Relaxed structures from a DFT study of interstitial Cl in amorphous In-Ga-Zn oxide (In:Ga:Zn = 4:1:1)

They can include metastable forms and reference structures, such as a clean host or a free molecule. Learned potentials proposed many of the starting structures, and made any amorphous part.

A periodic cell (ClGa12In48O102Zn12, charge -1), relaxed in r2SCAN:
175
Lattice="13.0452 0 0 0 13.0452 0 0 0 13.0452" pbc="T T T"
O 3.253 8.394 0.123
O 9.622 2.478 0.29
Ga 2.637 12.636 0.296
O 9.816 5.395 0.423
O 5.394 5.996 0.428
O 7.644 8.006 0.52
In 12.681 11.568 0.492
O 7.009 3.391 0.642
O 12.382 4.332 0.602
O 0.84 9.679 0.579
O 0.364 6.894 0.656
O 6.038 9.967 0.73
O 8.528 11.133 0.67
In 6.571 12.106 0.7
O 2.612 1.384 0.857
O 10.859 8.285 1.073
Zn 10.673 1.05 1.235
In 4.067 10.083 1.251
O 12.667 1.668 1.421
O 2.262 4.392 1.382
In 4.342 4.383 1.412
In 11.488 6.211 1.506
O 4.506 12.211 1.538
In 8.783 4.088 1.625
O 7.505 0.776 1.659
Zn 6.517 6.817 1.831
In 1.639 8.049 1.912
O 1.615 12.104 1.867
In 7.98 9.587 1.962
Ga 12.407 3.372 2.238
O 11.968 11.129 2.412
Ga 6.483 2.116 2.457
In 1.393 1.058 2.64
O 4.749 2.67 2.563
O 10.634 3.638 2.667
O 7.921 5.71 2.725
O 2.952 9.531 2.903
O 12.906 5.289 3.034
O 2.558 6.555 2.98
In 11.322 9.097 2.966
Zn 0.966 10.688 3.026
O 10.129 0.737 3.063
Ga 1.675 4.856 3.095
O 5.288 5.416 3.13
O 7.033 11.244 3.08
O 6.831 8.243 3.218
O 7.74 3.222 3.351
O 10.735 6.897 3.377
O 0.302 8.804 3.428
O 0.769 2.942 3.457
In 4.561 12.779 3.493
O 9.306 9.239 3.567
In 8.223 12.937 3.624
O 6.206 0.853 4
Ga 6.733 4.699 4.121
In 8.727 7.084 4.094
In 11.368 12.353 4.095
O 0.196 0.175 4.223
O 2.992 0.883 4.255
In 9.745 2.851 4.351
In 6.153 9.764 4.449
In 3.994 6.319 4.474
Zn 3.918 2.818 4.576
O 2.769 4.465 4.572
O 4.53 11.079 4.641
In 11.909 5.836 4.804
Ga 3.236 9.772 4.856
O 11.521 10.352 4.938
O 1.571 10.707 5.025
O 4.486 8.287 5.089
O 9.48 12.078 5.114
Zn 0.021 2.466 5.23
O 8.453 1.463 5.3
O 5.754 3.488 5.321
O 10.184 4.737 5.322
O 7.14 6.06 5.31
In 9.501 10.004 5.586
In 1.683 12.797 5.635
O 11.201 2.136 5.66
In 0.055 9.316 5.745
O 11.888 7.636 5.86
In 6.525 1.54 6.023
Cl 1.696 7.302 5.989
O 7.394 10.111 6.041
O 0.031 4.431 6.063
O 9.073 7.841 6.053
O 0.927 1.457 6.634
O 3.488 2.89 6.688
In 2.065 4.509 6.708
O 4.044 5.736 6.684
O 5.984 12.6 6.687
In 9.8 0.89 6.817
O 3.476 9.875 6.834
In 11.051 3.921 7.109
In 7.484 6.993 7.132
Ga 7.365 11.488 7.245
O 11.633 12.921 7.166
In 3.942 7.789 7.303
In 5.25 4.12 7.415
Zn 4.445 11.707 7.356
In 10.664 7.628 7.495
O 2.721 12.582 7.458
O 10.084 9.905 7.603
Zn 2.708 1.555 7.795
O 6.627 2.544 7.822
O 9.454 2.737 7.834
O 0.126 10.047 7.866
O 8.588 12.683 7.918
Ga 12.773 1.092 8.1
O 10.184 5.63 8.108
O 5.774 7.817 8.22
O 6.957 5.304 8.405
O 12.208 2.814 8.457
In 2.279 10.203 8.497
In 11.342 11.355 8.514
O 12.73 6.925 8.608
O 2.011 4.654 8.875
O 7.377 10.488 8.868
O 8.189 7.721 9.012
O 2.731 8.121 8.992
In 8.552 4.045 9.138
O 1.383 1.501 9.22
O 4.366 10.871 9.245
O 4.482 3.018 9.281
Zn 12.655 8.798 9.343
Zn 5.746 9.502 9.294
Ga 6.041 2.062 9.514
O 10.746 8.365 9.5
Ga 9.074 9.354 9.467
O 6.088 0.27 9.652
In 1.423 6.579 9.721
O 12.302 12.932 9.695
Ga 6.677 6.767 9.836
In 11.24 6.086 9.944
In 0.405 3.317 10.018
O 9.806 11.12 10.019
In 7.952 12.322 9.953
O 1.575 10.912 10.257
O 10.096 4.369 10.49
O 5.161 5.722 10.535
In 1.361 12.927 10.468
In 3.444 4.18 10.617
O 7.22 3.003 10.669
O 12.998 5.201 10.85
O 0.68 8.298 10.922
In 4.835 12.158 10.92
O 5.851 8.367 11.003
O 9.026 0.499 11.235
Zn 11.081 0.661 11.171
O 7.748 5.997 11.217
O 3.298 0.419 11.391
O 8.682 9.183 11.421
O 12.19 2.246 11.495
O 2.618 6.007 11.466
O 6.658 11.222 11.532
O 1.752 3.264 11.679
O 11.052 6.942 11.799
In 2.004 9.631 11.857
In 6.403 4.592 11.998
In 4.375 7.101 11.978
O 11.796 10.348 12.016
Ga 6.944 9.39 12.171
In 9.868 11.035 12.16
In 10.891 3.778 12.252
O 4.524 3.589 12.404
In 9.109 7.157 12.373
O 5.9 0.698 12.494
In 7.812 1.709 12.474
In 12.298 8.422 12.55
O 3.402 11.085 12.525
O 0.896 12.869 12.471
Zn 4.184 1.72 12.67
In 1.121 5.115 12.74
Zn 0.736 1.883 12.796
O 11.008 12.75 12.928

A periodic cell (ClGa12In48O102Zn12, charge -1), relaxed in HSE06:
175
Lattice="13.0452 0 0 0 13.0452 0 0 0 13.0452" pbc="T T T"
O 3.265 8.406 0.101
O 9.626 2.484 0.277
Ga 2.607 12.635 0.28
O 9.841 5.402 0.438
O 5.393 5.994 0.437
O 7.663 8.018 0.528
In 12.672 11.555 0.487
O 7.043 3.408 0.615
O 12.389 4.328 0.612
O 0.838 9.669 0.571
O 8.504 11.111 0.639
O 0.374 6.883 0.663
O 6.034 9.971 0.727
In 6.568 12.111 0.698
O 2.599 1.369 0.857
O 10.899 8.253 1.091
Zn 10.667 1.047 1.225
In 4.066 10.093 1.243
O 12.664 1.666 1.418
O 2.278 4.413 1.387
In 4.351 4.386 1.411
In 11.501 6.206 1.53
In 8.79 4.094 1.623
O 4.527 12.203 1.556
O 7.504 0.772 1.672
Zn 6.531 6.824 1.831
O 1.59 12.102 1.846
In 1.633 8.06 1.913
In 7.975 9.594 1.967
Ga 12.399 3.361 2.243
O 11.955 11.112 2.397
Ga 6.493 2.106 2.476
O 4.77 2.682 2.547
In 1.373 1.042 2.636
O 10.623 3.61 2.671
O 7.923 5.712 2.727
O 2.954 9.532 2.885
O 2.53 6.571 2.991
In 11.325 9.088 2.966
Zn 0.955 10.693 3.028
O 10.128 0.711 3.052
Ga 1.669 4.867 3.09
O 12.896 5.272 3.052
O 5.277 5.423 3.145
O 7.058 11.237 3.087
O 6.835 8.255 3.227
O 7.74 3.232 3.351
O 10.735 6.884 3.398
O 0.296 8.803 3.422
O 0.752 2.919 3.458
In 4.56 12.773 3.497
O 9.313 9.224 3.555
In 8.23 12.933 3.62
O 6.203 0.843 4.005
Ga 6.724 4.702 4.122
In 8.727 7.086 4.093
In 11.356 12.332 4.072
O 0.196 0.114 4.202
O 2.983 0.866 4.238
In 9.746 2.86 4.365
In 6.163 9.772 4.45
In 3.972 6.325 4.464
Zn 3.906 2.834 4.575
O 2.755 4.475 4.567
O 4.537 11.063 4.621
In 11.914 5.839 4.82
Ga 3.239 9.764 4.847
O 11.52 10.337 4.929
O 1.574 10.687 5.028
O 4.476 8.28 5.083
O 9.483 12.064 5.087
O 8.459 1.464 5.302
Zn 0.018 2.495 5.253
O 5.744 3.476 5.318
O 10.214 4.727 5.337
O 7.175 6.04 5.317
In 9.499 10.005 5.573
In 1.675 12.782 5.615
O 11.191 2.148 5.672
In 0.048 9.316 5.748
O 11.905 7.625 5.891
In 6.53 1.53 6.014
Cl 1.701 7.31 5.987
O 7.403 10.13 6.028
O 0.048 4.441 6.077
O 9.063 7.841 6.056
O 0.895 1.417 6.627
O 3.456 2.912 6.697
In 2.069 4.539 6.721
O 4.044 5.736 6.678
O 5.989 12.6 6.691
In 9.786 0.923 6.839
O 3.476 9.867 6.835
In 11.052 3.923 7.124
In 7.481 6.979 7.137
Ga 7.375 11.495 7.242
O 11.588 12.944 7.196
In 3.949 7.787 7.292
In 5.238 4.111 7.408
Zn 4.441 11.708 7.357
O 2.729 12.593 7.413
In 10.646 7.629 7.488
O 10.079 9.925 7.584
Zn 2.664 1.544 7.759
O 6.599 2.535 7.798
O 9.45 2.762 7.855
O 0.129 10.05 7.864
O 8.581 12.7 7.92
Ga 12.758 1.089 8.113
O 10.208 5.636 8.119
O 5.773 7.813 8.205
O 6.969 5.302 8.415
O 12.22 2.822 8.459
In 2.285 10.169 8.495
In 11.321 11.36 8.502
O 12.746 6.917 8.638
O 2.011 4.664 8.886
O 7.385 10.5 8.864
O 8.176 7.729 9.006
O 2.728 8.104 8.969
O 1.373 1.491 9.223
In 8.569 4.072 9.162
O 4.375 10.874 9.241
O 4.513 3.07 9.291
Zn 12.659 8.788 9.335
Zn 5.759 9.499 9.296
Ga 6.053 2.082 9.505
O 10.742 8.376 9.46
Ga 9.071 9.355 9.468
O 6.094 0.294 9.674
In 1.432 6.58 9.738
O 12.308 12.914 9.691
Ga 6.683 6.772 9.846
In 11.258 6.093 9.949
In 0.41 3.321 10.023
O 9.804 11.123 10.019
In 7.946 12.329 9.952
O 1.618 10.909 10.247
O 10.106 4.392 10.508
In 1.36 12.913 10.458
In 3.448 4.188 10.627
O 5.17 5.736 10.555
O 7.231 3.018 10.659
O 13 5.195 10.865
O 0.687 8.309 10.928
In 4.834 12.163 10.905
O 5.859 8.366 11.01
O 9.013 0.508 11.227
Zn 11.082 0.657 11.171
O 7.747 6.001 11.231
O 3.298 0.403 11.393
O 8.678 9.185 11.416
O 12.186 2.254 11.489
O 2.627 6.005 11.473
O 6.639 11.227 11.52
O 1.755 3.272 11.674
O 11.03 6.981 11.772
In 2.002 9.637 11.864
In 6.402 4.593 11.995
In 4.384 7.102 11.989
O 11.777 10.324 12.048
Ga 6.949 9.405 12.173
In 9.865 11.023 12.155
In 10.901 3.781 12.259
O 4.53 3.588 12.407
In 9.107 7.151 12.38
O 0.877 12.859 12.45
O 5.918 0.706 12.51
In 7.816 1.722 12.464
O 3.384 11.091 12.542
In 12.307 8.404 12.556
Zn 4.189 1.711 12.68
In 1.126 5.111 12.744
Zn 0.727 1.878 12.79
O 11 12.733 12.921

A periodic cell (Ga12In48O102Zn12), relaxed in r2SCAN:
174
Lattice="13.0452 0 0 0 13.0452 0 0 0 13.0452" pbc="T T T"
O 3.232 8.403 0.131
O 9.89 5.432 0.311
Ga 2.624 12.639 0.337
O 9.601 2.449 0.354
O 5.373 6.037 0.441
O 7.614 8.068 0.498
In 12.646 11.542 0.518
O 7.037 3.459 0.598
O 12.371 4.269 0.59
O 0.292 6.863 0.591
O 0.781 9.661 0.566
O 8.52 11.173 0.693
In 6.551 12.146 0.737
O 6.022 10.015 0.754
O 2.568 1.389 0.885
O 10.817 8.193 1.016
Zn 10.631 0.983 1.283
In 4.061 10.099 1.309
O 12.63 1.615 1.444
O 2.256 4.331 1.373
In 4.339 4.455 1.462
In 11.492 6.164 1.547
In 8.781 4.139 1.597
O 4.491 12.239 1.583
O 7.483 0.804 1.702
Zn 6.487 6.865 1.841
In 1.629 8.02 1.841
O 1.591 12.085 1.889
In 7.989 9.626 1.976
Ga 12.381 3.319 2.232
O 11.943 11.092 2.449
Ga 6.465 2.108 2.553
O 4.753 2.737 2.597
In 1.38 1.029 2.672
O 10.614 3.666 2.669
O 7.921 5.745 2.668
O 2.514 6.499 2.892
In 11.326 9.067 2.933
O 2.937 9.447 2.89
O 12.894 5.244 2.997
Zn 1.062 10.628 3.036
O 10.134 0.676 3.122
Ga 1.659 4.793 3.079
O 7.052 11.249 3.146
O 5.242 5.517 3.193
O 6.904 8.257 3.21
O 7.72 3.269 3.369
O 10.756 6.896 3.411
O 0.296 8.757 3.353
O 0.748 2.921 3.46
O 9.346 9.269 3.577
In 4.554 12.717 3.574
In 8.24 12.899 3.676
O 6.166 0.866 4.044
Ga 6.695 4.761 4.126
In 8.733 7.11 4.059
In 11.409 12.251 4.163
O 0.154 0.23 4.279
O 2.983 0.869 4.278
In 9.718 2.814 4.334
In 3.827 6.454 4.49
In 6.188 9.722 4.508
Zn 3.907 2.845 4.571
O 2.732 4.488 4.58
O 4.511 10.949 4.572
In 11.912 5.717 4.776
Ga 3.218 9.608 4.946
O 1.611 10.763 5
O 11.613 10.182 5.065
Zn 13.041 2.337 5.215
O 4.739 8.239 5.163
O 9.549 12.009 5.206
O 8.437 1.403 5.295
O 5.742 3.548 5.35
O 10.183 4.678 5.331
O 7.261 6.07 5.312
O 2.217 8.084 5.633
In 0.313 9.067 5.61
O 11.17 2.084 5.662
In 9.605 9.928 5.666
In 1.685 12.765 5.654
In 6.525 1.605 6.037
O 12.226 7.372 5.963
O 0.018 4.354 6.079
O 9.194 7.821 6.054
O 7.5 10.066 6.087
O 6.005 12.624 6.638
O 0.914 1.409 6.676
O 3.472 2.873 6.686
In 2.025 4.457 6.701
O 3.849 5.753 6.727
In 9.804 0.819 6.806
O 3.688 9.984 6.915
In 11.03 3.832 7.099
In 7.472 7.062 7.113
Ga 7.353 11.499 7.211
O 11.617 12.858 7.222
In 3.783 7.829 7.252
In 5.186 4.176 7.411
In 10.802 7.495 7.427
Zn 4.511 11.774 7.416
O 2.726 12.567 7.514
Zn 2.689 1.554 7.823
O 9.405 2.68 7.802
O 0.166 10.15 7.843
O 6.583 2.597 7.854
O 8.59 12.634 7.931
O 10.231 9.548 7.965
Ga 12.761 1.045 8.136
O 10.208 5.575 8.11
O 5.694 7.793 8.246
O 6.928 5.338 8.379
In 2.326 10.401 8.418
O 12.153 2.757 8.495
In 11.404 11.301 8.592
O 12.403 7.208 8.84
O 2.412 8.148 8.831
O 1.871 4.665 8.882
O 7.281 10.513 8.859
O 8.238 7.735 8.994
In 8.438 3.941 9.092
O 1.367 1.479 9.25
O 4.39 3.038 9.268
Zn 0.052 8.958 9.314
Zn 5.619 9.497 9.276
O 4.334 10.932 9.337
Ga 8.834 9.468 9.428
Ga 5.944 2.083 9.525
O 6.028 0.29 9.63
O 12.302 12.904 9.744
In 1.303 6.548 9.753
Ga 6.618 6.774 9.804
In 0.381 3.285 10.025
In 11.097 5.911 9.998
O 9.758 11.14 10.002
In 7.905 12.387 9.962
O 1.526 10.877 10.25
O 9.957 4.245 10.529
O 5.108 5.732 10.534
In 1.354 12.911 10.514
In 3.411 4.19 10.649
O 7.137 3.01 10.662
O 12.893 5.198 10.856
O 0.712 8.273 10.989
O 5.782 8.403 11.005
In 4.822 12.203 10.987
O 8.998 0.549 11.236
Zn 11.059 0.626 11.186
O 7.693 6.05 11.199
O 10.778 7.447 11.284
O 3.267 0.444 11.44
O 8.589 9.253 11.359
O 12.19 2.201 11.502
O 2.561 6.007 11.461
O 6.652 11.279 11.553
O 1.713 3.269 11.681
In 2.004 9.662 11.892
In 6.376 4.627 11.996
In 4.336 7.108 11.986
O 11.753 10.347 12.001
Ga 6.876 9.429 12.175
In 9.821 11.03 12.151
In 10.868 3.667 12.266
O 4.496 3.624 12.435
In 9.061 7.203 12.364
O 5.868 0.731 12.517
In 7.778 1.742 12.498
In 12.236 8.399 12.494
O 0.875 12.839 12.507
O 3.397 11.098 12.566
Zn 4.151 1.759 12.734
Zn 0.718 1.855 12.829
In 1.109 5.076 12.768
O 10.973 12.726 12.942
